Relaxed structures from a DFT study of interstitial O near the interface of amorphous Al2O3 on amorphous InGaZnO4

They can include metastable forms and reference structures, such as a clean host or a free molecule. Learned potentials proposed many of the starting structures, and made any amorphous part.

A periodic cell (Al52Ga20In20O159Zn20, charge +1, net moment 1 μB), relaxed in r2SCAN:
271
Lattice="11 0 0 0 11 0 0 0 25.6374" pbc="T T T"
O 7.59 9.483 0.237
O 0.304 9.915 0.236
Ga 8.312 3.762 0.323
In 2.584 3.954 0.503
O 5.705 7.175 0.637
Zn 6.997 0.267 0.722
Zn 3.585 0.551 0.716
Ga 5.701 5.297 1.087
O 8.97 5.342 1.097
In 3.59 7.515 1.083
O 1.41 7.719 1.139
In 9.431 9.094 1.061
O 5.868 3.242 1.188
In 10.959 6.145 1.191
O 3.847 5.387 1.33
O 9.103 2.674 1.615
Zn 0.005 2.899 1.648
O 3.359 9.811 1.601
O 0.421 0.974 1.747
O 3.102 2.219 1.66
Zn 1.481 9.648 1.849
O 0.942 4.478 2.192
O 5.83 0.298 2.366
O 8.789 10.624 2.445
O 9.649 7.551 2.545
Ga 5.8 2.131 2.587
O 6.397 5.567 2.872
Zn 8.447 5.824 2.958
Ga 10.366 0.311 3.084
O 4.301 7.699 3.095
Ga 2.842 2.037 3.453
Zn 8.862 2.889 3.515
O 0.396 9.735 3.495
In 4.273 9.883 3.502
O 1.045 6.72 3.719
O 7.168 2.105 3.831
O 4.595 2.694 3.905
Zn 4.975 4.709 3.972
Ga 1.335 4.877 3.991
Ga 10.733 7.99 3.987
In 7.369 10.934 4.131
O 2.908 0.369 4.163
O 9.361 4.567 4.259
Zn 2.87 7.125 4.273
In 6.035 7.33 4.295
O 1.624 3.012 4.375
O 10.107 1.474 4.483
O 6.024 9.396 4.479
O 3.199 5.196 4.59
O 7.93 6.906 5.003
Zn 1.598 10.205 5.035
O 2.949 8.843 5.127
Ga 5.711 2.442 5.511
O 6.161 4.252 5.527
O 8.763 10.062 5.459
Zn 0.13 2.957 5.678
O 10.651 8.139 5.789
O 6.581 0.91 5.948
O 0.847 4.914 5.921
In 8.275 4.998 5.958
O 5.053 6.839 6.125
In 2.789 4.074 6.422
In 9.762 0.548 6.463
O 4.139 2.356 6.609
In 8.653 8.248 6.591
Zn 0.269 6.538 6.745
O 0.818 10.76 6.73
In 3.869 8.304 6.932
O 9.726 2.623 7.029
Zn 2.728 0.945 7.104
O 1.495 2.535 7.196
Zn 5.649 5.396 7.346
O 4.126 10.411 7.311
O 9.383 6.311 7.396
O 1.736 7.684 7.607
In 6.332 10.828 7.667
O 7.412 4.417 7.776
O 7.03 8.826 7.804
Ga 0.802 9.294 7.878
O 8.427 0.408 8.12
O 4.01 4.528 8.079
In 8.064 2.538 8.48
Ga 4.404 2.707 8.567
O 10.107 9.046 8.618
O 6.061 1.862 8.658
In 0.233 3.046 8.814
Zn 8.485 5.517 9.016
O 4.182 8.328 9.045
O 3.309 1.171 9.139
O 5.949 6.12 9.242
Ga 3.855 10.226 9.216
O 1.935 9.769 9.341
O 10.918 1.136 9.604
O 9.396 3.799 9.619
Zn 2.253 7.611 9.565
In 6.295 8.156 9.654
O 5.67 10.388 9.823
O 1.725 3.881 9.987
In 9.339 10.893 9.954
Zn 1.623 0.514 10.128
Ga 9.987 7.883 10.117
O 8.316 7.061 10.232
Ga 4.682 5.268 10.257
O 4.554 3.397 10.394
O 0.5 6.927 10.379
Zn 6.083 1.253 10.579
O 8.036 1.459 10.577
O 3.206 6.394 10.732
Ga 2.889 2.978 11.187
O 9.773 9.354 11.289
In 9.155 2.837 11.641
In 1.262 5.338 11.569
O 2.182 1.375 11.73
O 3.367 9.331 11.82
Ga 4.245 7.482 11.943
O 5.451 5.906 11.962
Zn 7.519 6.245 11.95
O 5.882 8.492 11.971
O 10.941 3.691 12.097
O 5.216 1.22 12.288
O 8.139 4.509 12.414
Zn 4.968 10.325 12.422
O 2.844 4.218 12.524
O 10.101 1.158 12.784
Ga 0.926 1.259 13.047
Ga 9.784 8.874 13.066
O 8.284 7.709 13.203
Ga 2.225 9.014 13.241
Zn 4.369 4.899 13.381
O 0.512 8.157 13.408
O 3.274 7.272 13.47
Ga 5.912 2.052 13.737
O 0.603 5.532 13.668
O 7.762 2.184 13.831
Al 10.968 3.942 13.835
Ga 6.687 8.428 13.763
O 1.309 10.613 13.831
O 5.868 3.866 14.059
Al 7.773 4.045 14.073
O 6.263 10.187 14.084
O 1.002 2.607 14.309
O 9.466 9.905 14.532
O 3.218 1.093 14.602
Al 0.613 6.898 14.677
In 9.3 1.042 14.766
O 9.496 3.809 14.842
O 3.037 9.158 15.037
O 7.496 5.55 15.062
O 5.719 7.591 15.21
Al 3.656 7.469 15.286
O 4.146 5.668 15.374
O 5.442 1.48 15.494
Al 1.832 10.285 15.54
O 10.186 7.225 15.648
O 2.422 0.986 15.704
O 1.98 6.737 15.735
Al 6.253 10.914 15.69
Al 5.854 5.629 15.822
O 3.096 3.375 15.938
Al 9.759 8.973 16.006
Al 1.405 2.572 16.068
Al 2.526 5.052 16.131
Al 8.616 6.478 16.119
O 7.907 0.232 16.256
O 10.611 1.83 16.393
O 0.736 4.256 16.425
O 8.149 8.249 16.355
O 0.386 9.71 16.399
Al 4.633 2.744 16.518
Al 9.876 3.542 16.67
O 5.774 4.072 16.846
O 5.52 9.767 16.789
Al 6.462 8.205 16.933
O 8.139 2.755 17.228
O 8.956 5.096 17.217
O 6.685 6.38 17.349
O 3.944 7.739 17.272
Al 7.334 4.256 17.649
O 2.694 10.364 17.553
Al 7.95 1.108 17.793
Al 4.137 9.4 17.809
O 2.628 5.236 17.894
O 4.269 1.86 18.009
O 1.584 2.385 17.982
Al 0.93 9.602 18.104
Al 2.776 6.91 18.347
Al 2.664 1.033 18.455
O 10.375 3.463 18.525
Al 1.145 4.333 18.471
O 1.419 7.993 18.546
O 10.206 9.095 18.632
O 6.519 0.526 18.653
Al 10.92 1.761 18.739
O 6.733 8.482 18.712
O 9.373 0.791 18.786
O 0.13 5.762 18.842
O 0.907 0.169 18.942
Al 7.218 6.776 19.138
Al 9.487 5.035 19.221
O 7.503 4.704 19.344
O 8.955 6.821 19.317
Al 10.707 7.432 19.279
Al 5.178 1.473 19.541
O 4.524 9.376 19.595
Al 9.493 10.29 19.723
Al 6.388 9.942 19.796
O 3.484 6.766 19.959
O 3.371 0.863 20.066
O 1.883 4.227 20.26
O 5.967 6.361 20.331
O 0.496 1.899 20.5
O 6.03 2.777 20.475
O 7.995 10.152 20.527
Al 4.872 7.742 20.735
Al 0.973 0.176 20.834
Al 6.177 4.603 20.792
O 5.619 0.316 20.909
O 9.802 4.702 20.948
O 2.048 9.735 20.889
Al 2.963 5.446 21.004
O 0.118 7.461 21.001
Al 3.77 10.362 21.063
O 10.425 10.392 21.166
O 6.211 8.761 21.436
Al 1.339 3.041 21.468
O 4.386 4.545 21.601
Al 0.081 5.778 21.827
Al 1.659 8.159 21.789
Al 6.631 1.638 21.859
O 3.664 8.336 21.995
O 1.873 6.282 22.125
Al 7.587 9.605 22.159
O 8.293 2.335 22.269
O 7.204 4.853 22.302
Al 8.886 4.2 22.399
O 2.703 2.467 22.511
O 1.022 0.437 22.62
O 0.492 4.015 22.642
O 3.893 10.945 22.822
Al 4.162 3.375 22.922
Al 10.6 10.226 22.948
O 7.002 0.094 23.036
O 9.053 9.069 23.026
O 5.629 2.4 23.141
O 9.803 5.941 23.095
O 0.757 8.818 23.291
Al 2.497 0.88 23.354
O 5.035 6.445 23.529
Al 4.172 7.924 23.629
Al 6.583 5.76 23.707
Al 9.29 7.452 23.789
Al 5.377 10.84 23.798
Al 8.738 1.742 23.898
O 10.006 0.532 24.23
O 9.343 3.554 24.204
O 7.588 7.155 24.206
Al 0.126 3.957 24.337
O 5.392 9.121 24.257
O 4.075 3.489 24.689
O 2.85 8.043 24.758
O 2.183 0.562 25.014
Al 5.736 2.665 25.035
Al 1.064 8.38 25.029
O 6.695 4.603 25.089
O 7.528 1.972 25.196
O 1.01 5.173 25.227
Al 6.584 8.224 25.219
O 5.232 0.829 25.27
O 0.607 2.593 25.347
O 10.276 7.66 25.253
Al 0.47 0.756 25.523

A periodic cell (Al52Ga20In20O159Zn20, charge +1, net moment 1 μB), relaxed in r2SCAN:
271
Lattice="11 0 0 0 11 0 0 0 25.6374" pbc="T T T"
O 7.579 9.491 0.219
O 0.278 9.921 0.245
Ga 8.303 3.764 0.317
In 2.575 3.953 0.498
Zn 6.96 0.263 0.694
Zn 3.554 0.538 0.675
O 5.706 7.194 0.666
Ga 5.693 5.306 1.085
O 8.968 5.34 1.106
In 3.576 7.515 1.084
O 1.388 7.723 1.145
In 9.409 9.091 1.059
O 5.85 3.234 1.179
In 10.947 6.15 1.18
O 3.839 5.388 1.327
O 3.083 2.202 1.638
O 9.081 2.672 1.615
Zn 10.984 2.899 1.641
O 3.331 9.815 1.597
O 0.403 0.975 1.746
Zn 1.454 9.643 1.854
O 0.924 4.477 2.188
O 5.811 0.287 2.353
O 8.77 10.616 2.455
Ga 5.774 2.121 2.574
O 9.617 7.556 2.555
O 6.379 5.56 2.88
Zn 8.434 5.82 2.961
Ga 10.344 0.316 3.081
O 4.273 7.696 3.1
Ga 2.821 2.027 3.431
Zn 8.822 2.889 3.509
O 0.367 9.735 3.501
In 4.254 9.88 3.49
O 1.001 6.716 3.731
O 7.133 2.095 3.831
O 4.57 2.692 3.89
Zn 4.952 4.703 3.973
Ga 1.306 4.87 3.982
Ga 10.697 7.996 4.002
In 7.348 10.918 4.125
O 2.894 0.366 4.161
O 9.317 4.556 4.275
Zn 2.829 7.125 4.255
In 6.01 7.321 4.303
O 1.611 3.001 4.365
O 10.07 1.471 4.489
O 5.997 9.386 4.475
O 3.17 5.196 4.58
O 7.901 6.902 5.029
Zn 1.573 10.217 5.024
O 2.909 8.837 5.124
Ga 5.691 2.422 5.494
O 6.131 4.234 5.543
O 8.726 10.047 5.479
Zn 0.084 2.938 5.649
O 10.624 8.131 5.814
O 6.559 0.892 5.944
O 0.806 4.883 5.905
In 8.228 4.986 5.976
O 5.039 6.82 6.139
In 2.755 4.034 6.383
In 9.71 0.545 6.476
O 4.112 2.322 6.587
In 8.618 8.238 6.618
Zn 0.227 6.498 6.74
O 0.76 10.743 6.708
In 3.817 8.269 6.917
O 9.678 2.627 7.033
Zn 2.7 0.916 7.081
O 1.455 2.504 7.169
O 4.106 10.38 7.314
Zn 5.598 5.369 7.373
O 9.349 6.291 7.41
O 1.691 7.632 7.604
In 6.282 10.824 7.667
O 7.376 4.417 7.814
O 6.984 8.829 7.823
Ga 0.723 9.236 7.812
O 8.374 0.407 8.142
O 3.946 4.494 8.058
In 8.041 2.544 8.523
Ga 4.358 2.688 8.544
O 10.045 9.02 8.614
O 6.022 1.846 8.655
In 0.186 3.041 8.768
Zn 8.486 5.499 9.046
O 4.125 8.279 9.019
O 3.266 1.157 9.107
Ga 3.771 10.172 9.208
O 5.869 6.081 9.289
O 1.853 9.761 9.255
O 10.852 1.145 9.585
Zn 2.198 7.584 9.572
In 6.23 8.113 9.633
O 9.402 3.805 9.661
O 5.571 10.358 9.894
Zn 1.564 0.517 10.035
O 1.647 3.849 10.002
In 9.289 10.899 9.979
Ga 9.927 7.883 10.136
O 8.248 7.057 10.245
Ga 4.62 5.247 10.326
O 4.508 3.375 10.39
O 0.435 6.907 10.385
Zn 6.059 1.315 10.566
O 8.014 1.499 10.594
O 3.132 6.37 10.79
Ga 2.838 2.946 11.171
O 9.683 9.354 11.303
O 3.229 9.287 11.534
In 1.147 5.266 11.567
O 2.163 1.316 11.669
In 9.182 2.804 11.727
O 5.37 5.904 12.041
Zn 7.506 6.253 11.996
Ga 4.168 7.439 11.998
O 5.763 8.506 12.04
Zn 4.882 10.294 12.054
O 5.202 1.145 12.263
O 10.954 3.605 12.292
O 8.11 4.508 12.392
O 2.807 4.172 12.523
O 10.123 0.974 12.764
Ga 2.058 9.1 12.932
Ga 0.925 1.242 13.004
Ga 9.679 8.954 13.118
O 8.222 7.75 13.225
O 0.444 8.24 13.304
Zn 4.383 4.697 13.387
O 3.177 7.634 13.538
O 0.617 5.591 13.618
Ga 5.986 1.888 13.718
O 7.833 2.135 13.758
Ga 6.631 8.502 13.781
O 1.608 10.652 13.852
O 5.892 3.72 14
Al 7.75 4.016 14.049
Al 0.09 3.969 14.081
O 6.562 10.274 14.159
O 0.991 2.438 14.347
O 4.138 10.024 14.344
Al 0.66 6.99 14.594
O 9.57 9.907 14.665
In 9.337 1.031 14.805
O 9.444 3.803 14.847
O 7.453 5.565 15.009
O 4.138 5.687 15.244
O 5.701 7.623 15.221
Al 3.708 7.467 15.314
O 3.385 9.393 15.295
O 5.42 1.436 15.457
O 10.247 7.234 15.596
Al 1.919 10.512 15.605
O 2.011 6.835 15.69
O 3.107 3.406 15.818
Al 5.831 5.694 15.813
Al 6.314 10.937 15.767
O 0.709 4.281 16.007
Al 2.463 5.061 16.043
Al 8.677 6.473 15.982
Al 1.436 2.538 16.089
Al 9.871 8.955 16.164
O 7.948 0.303 16.322
O 2.279 1.012 16.307
O 0.584 9.617 16.341
Al 4.631 2.758 16.415
O 8.209 8.202 16.352
O 10.56 1.885 16.491
Al 9.799 3.569 16.67
O 5.749 4.12 16.761
O 5.593 9.738 16.826
Al 6.556 8.204 16.956
O 8.934 5.163 17.172
O 8.077 2.835 17.258
O 3.951 7.682 17.272
O 6.623 6.386 17.371
Al 7.28 4.362 17.62
O 2.793 10.189 17.739
Al 7.934 1.192 17.839
O 2.525 5.238 17.816
O 4.313 1.959 17.944
Al 4.244 9.314 17.88
O 1.569 2.606 18.05
Al 1.06 9.606 18.077
Al 2.67 1.074 18.165
Al 2.748 6.886 18.343
O 10.187 9.121 18.441
O 10.343 3.538 18.483
Al 10.913 1.813 18.643
Al 1.18 4.326 18.643
O 1.391 7.968 18.566
O 6.501 0.549 18.654
O 6.77 8.496 18.73
O 0.895 0.223 18.812
O 9.354 0.855 18.809
O 0.139 5.768 18.868
Al 9.478 5.066 19.208
Al 7.222 6.783 19.165
O 7.487 4.77 19.331
O 8.966 6.857 19.321
Al 10.712 7.453 19.255
Al 5.138 1.531 19.487
Al 9.502 10.303 19.635
O 4.582 9.348 19.654
Al 6.406 9.973 19.81
O 3.356 0.911 19.907
O 3.481 6.747 19.945
O 1.895 4.263 20.341
O 0.478 1.932 20.438
O 5.967 6.398 20.368
O 6.015 2.817 20.46
O 8.024 10.174 20.51
Al 1 0.213 20.712
Al 6.167 4.634 20.805
Al 4.868 7.772 20.767
O 2.094 9.771 20.842
O 5.59 0.364 20.886
O 9.79 4.726 20.936
O 0.125 7.498 20.983
Al 3.78 10.489 20.96
Al 2.967 5.49 21.069
O 10.484 10.347 21.055
Al 1.312 3.018 21.481
O 6.224 8.792 21.472
O 4.39 4.581 21.641
Al 6.617 1.672 21.833
Al 0.066 5.807 21.811
Al 1.678 8.191 21.774
O 3.627 8.25 22.017
Al 7.613 9.63 22.147
O 1.834 6.297 22.155
O 8.285 2.353 22.255
O 7.207 4.866 22.309
Al 8.894 4.21 22.393
O 1.011 0.481 22.524
O 2.701 2.471 22.506
O 0.442 3.991 22.64
O 3.881 10.947 22.767
Al 4.153 3.381 22.927
Al 10.625 10.249 22.862
O 7 0.113 23.015
O 9.082 9.091 22.992
O 5.623 2.413 23.133
O 9.794 5.96 23.083
Al 2.477 0.866 23.31
O 0.781 8.869 23.276
O 5.037 6.445 23.606
Al 4.151 7.912 23.648
Al 6.592 5.767 23.718
Al 9.286 7.475 23.771
Al 5.362 10.836 23.755
Al 8.72 1.738 23.88
O 10.014 0.543 24.182
O 9.324 3.559 24.212
O 7.588 7.178 24.201
Al 0.111 3.947 24.338
O 5.362 9.13 24.26
O 4.067 3.487 24.692
O 2.83 8.047 24.775
O 2.149 0.538 24.967
Al 5.722 2.654 25.028
Al 1.048 8.402 25.02
O 6.701 4.617 25.106
O 5.207 0.821 25.239
O 7.514 1.964 25.186
O 0.999 5.163 25.224
O 10.273 7.671 25.237
Al 6.562 8.229 25.211
O 0.593 2.586 25.351
Al 0.446 0.751 25.508

A periodic cell (Al52Ga20In20O159Zn20, charge +2), relaxed in r2SCAN:
271
Lattice="11 0 0 0 11 0 0 0 25.6374" pbc="T T T"
O 7.573 9.477 0.229
O 0.275 9.906 0.243
Ga 8.292 3.752 0.289
In 2.575 3.945 0.502
Zn 6.934 0.24 0.698
Zn 3.54 0.533 0.675
O 5.703 7.18 0.678
Ga 5.685 5.29 1.095
O 8.961 5.317 1.115
In 3.568 7.504 1.093
O 1.384 7.713 1.149
In 9.408 9.084 1.06
O 5.839 3.224 1.186
In 10.951 6.137 1.181
O 3.833 5.378 1.339
O 3.07 2.194 1.649
O 9.095 2.719 1.627
Zn 0.012 2.879 1.645
O 3.337 9.805 1.598
O 0.387 0.956 1.742
Zn 1.458 9.637 1.852
O 0.922 4.47 2.201
O 5.821 0.29 2.372
O 9.632 7.537 2.548
O 8.777 10.613 2.457
Ga 5.789 2.123 2.593
O 6.373 5.539 2.893
Zn 8.43 5.819 2.976
Ga 10.355 0.29 3.099
O 4.269 7.68 3.112
Ga 2.827 2.019 3.445
Zn 8.847 2.866 3.53
O 0.388 9.721 3.512
In 4.258 9.869 3.494
O 1.026 6.704 3.75
O 7.145 2.104 3.854
O 4.577 2.687 3.911
Zn 4.948 4.694 3.983
Ga 1.315 4.858 4.001
Ga 10.715 7.981 3.993
In 7.348 10.912 4.126
O 2.902 0.355 4.162
O 9.337 4.549 4.263
Zn 2.845 7.115 4.296
In 6.006 7.309 4.314
O 1.615 2.992 4.38
O 10.089 1.467 4.493
O 6.006 9.37 4.469
O 3.178 5.182 4.611
O 7.904 6.871 5.014
Zn 1.593 10.21 5.048
O 2.933 8.834 5.145
Ga 5.676 2.411 5.522
O 8.745 10.05 5.457
O 6.128 4.233 5.578
Zn 0.12 2.915 5.682
O 10.616 8.11 5.802
O 6.518 0.863 5.939
O 0.821 4.878 5.935
In 8.277 4.969 5.977
O 5.022 6.813 6.151
In 2.767 4.045 6.433
In 9.719 0.54 6.48
O 4.119 2.339 6.641
In 8.62 8.233 6.587
Zn 0.244 6.507 6.745
O 0.769 10.742 6.726
O 9.684 2.634 7.037
In 3.835 8.287 6.957
Zn 2.718 0.905 7.163
O 1.477 2.503 7.213
Zn 5.632 5.367 7.353
O 9.361 6.278 7.408
O 4.068 10.371 7.394
O 1.696 7.652 7.609
In 6.272 10.8 7.667
O 7.395 4.413 7.808
O 6.976 8.787 7.76
Ga 0.744 9.262 7.857
O 8.377 0.398 8.127
O 3.98 4.516 8.109
In 8.043 2.523 8.544
Ga 4.386 2.679 8.602
O 10.049 9.028 8.617
O 6.041 1.843 8.689
In 0.183 3.045 8.793
Zn 8.496 5.497 9.042
O 4.132 8.257 9.073
O 3.298 1.146 9.18
O 5.892 6.097 9.247
O 1.851 9.741 9.326
Ga 3.801 10.144 9.35
O 10.87 1.137 9.575
Zn 2.184 7.576 9.566
In 6.277 8.142 9.629
O 9.385 3.799 9.673
O 5.683 10.318 9.784
O 1.639 3.87 10.029
In 9.309 10.882 9.956
Zn 1.577 0.519 10.069
Ga 9.936 7.894 10.138
Ga 4.582 5.27 10.229
O 8.259 7.066 10.221
O 4.495 3.41 10.413
O 0.428 6.896 10.358
Zn 6.096 1.139 10.577
O 8.037 1.462 10.597
O 3.127 6.395 10.796
Ga 2.847 2.964 11.19
O 9.716 9.359 11.306
In 1.137 5.295 11.571
O 3.352 9.415 11.56
O 2.129 1.365 11.688
In 9.157 2.776 11.759
Ga 4.229 7.498 11.938
O 5.386 5.909 11.964
Zn 7.506 6.283 11.957
O 5.842 8.496 12.016
O 5.207 1.178 12.253
O 10.9 3.667 12.307
O 8.146 4.56 12.376
O 2.819 4.211 12.542
Zn 4.905 10.306 12.58
O 10.119 0.991 12.796
Ga 2.146 9.148 12.947
Ga 0.919 1.242 13.04
Ga 9.742 8.958 13.12
O 8.314 7.717 13.214
Zn 4.405 4.804 13.349
O 0.519 8.269 13.293
O 3.283 7.701 13.506
Ga 5.997 2.018 13.645
O 0.647 5.623 13.614
O 7.852 2.22 13.704
Ga 6.731 8.47 13.761
O 1.628 10.681 13.842
O 5.928 3.836 13.944
Al 7.79 4.094 14.046
O 6.656 10.283 13.977
Al 0.095 4.017 14.107
O 1.035 2.503 14.315
Al 0.697 7.024 14.587
O 4.313 10.218 14.603
O 9.6 9.89 14.68
In 9.238 0.985 14.794
O 9.45 3.881 14.852
O 7.474 5.614 15.016
O 4.171 5.732 15.221
O 5.755 7.668 15.217
Al 3.752 7.531 15.309
O 5.404 1.517 15.35
O 3.378 9.395 15.352
O 10.291 7.231 15.605
Al 1.956 10.506 15.582
Al 6.095 10.875 15.576
O 2.055 6.865 15.662
O 3.116 3.437 15.811
Al 5.853 5.743 15.822
O 0.723 4.303 16.002
Al 2.485 5.094 16.028
Al 8.719 6.478 15.989
Al 1.45 2.556 16.071
O 7.765 0.315 16.207
Al 9.919 8.946 16.184
O 2.274 1.017 16.297
O 0.621 9.615 16.34
O 10.54 1.894 16.422
Al 4.637 2.782 16.392
O 8.257 8.202 16.368
Al 9.779 3.561 16.659
O 5.759 4.145 16.736
O 5.623 9.747 16.857
Al 6.609 8.243 16.975
O 8.067 2.827 17.233
O 8.934 5.164 17.188
O 3.975 7.671 17.288
O 6.63 6.414 17.385
Al 7.279 4.357 17.617
Al 7.874 1.155 17.748
O 2.522 5.248 17.807
O 2.807 10.214 17.787
O 4.328 1.965 17.915
Al 4.248 9.316 17.859
O 1.557 2.599 18.034
Al 2.679 1.083 18.147
Al 1.085 9.609 18.072
Al 2.767 6.89 18.342
O 10.19 9.103 18.416
O 10.335 3.526 18.468
Al 10.894 1.798 18.628
Al 1.187 4.316 18.625
O 1.398 7.962 18.566
O 6.496 0.554 18.675
O 9.329 0.815 18.707
O 0.874 0.218 18.81
O 6.818 8.513 18.753
O 0.14 5.753 18.889
Al 9.467 5.05 19.207
Al 7.225 6.789 19.167
Al 10.716 7.451 19.233
O 7.483 4.767 19.33
O 8.976 6.847 19.338
Al 5.138 1.544 19.474
Al 9.489 10.298 19.602
O 4.593 9.349 19.651
Al 6.41 9.988 19.808
O 3.357 0.939 19.896
O 3.484 6.743 19.948
O 1.896 4.248 20.33
O 0.452 1.925 20.43
O 5.97 6.406 20.375
O 6 2.828 20.462
O 8.026 10.201 20.519
Al 0.99 0.204 20.698
Al 6.161 4.64 20.805
Al 4.869 7.782 20.766
O 2.107 9.777 20.839
O 5.58 0.374 20.895
O 9.778 4.706 20.937
Al 3.79 10.516 20.941
O 0.137 7.484 20.973
O 10.483 10.315 21.028
Al 2.967 5.478 21.054
Al 1.307 3.003 21.47
O 6.22 8.801 21.486
O 4.383 4.584 21.654
Al 6.603 1.676 21.826
Al 0.053 5.775 21.817
Al 1.699 8.202 21.776
O 3.621 8.222 22.027
O 1.815 6.293 22.128
Al 7.614 9.636 22.146
O 8.272 2.345 22.25
O 7.197 4.86 22.312
Al 8.873 4.186 22.392
O 0.997 0.471 22.511
O 2.693 2.458 22.501
O 0.448 3.988 22.634
Al 10.617 10.236 22.847
O 3.877 10.936 22.763
Al 4.144 3.37 22.929
O 7.009 0.119 23.03
O 9.081 9.079 22.985
O 5.616 2.405 23.139
O 9.785 5.956 23.075
Al 2.466 0.849 23.302
O 0.78 8.859 23.268
O 5.032 6.437 23.636
Al 6.589 5.758 23.724
Al 4.149 7.908 23.659
Al 9.278 7.468 23.772
Al 5.358 10.83 23.752
Al 8.691 1.698 23.868
O 10.003 0.523 24.172
O 9.317 3.546 24.202
O 7.585 7.165 24.212
Al 0.106 3.924 24.333
O 5.359 9.125 24.269
O 4.058 3.474 24.696
O 2.823 8.033 24.779
O 2.141 0.523 24.961
Al 5.71 2.642 25.035
Al 1.043 8.391 25.019
O 6.695 4.606 25.11
O 5.202 0.81 25.244
O 7.514 1.959 25.2
O 0.991 5.142 25.225
O 10.27 7.656 25.236
Al 6.555 8.217 25.218
O 0.58 2.566 25.348
Al 0.435 0.734 25.5
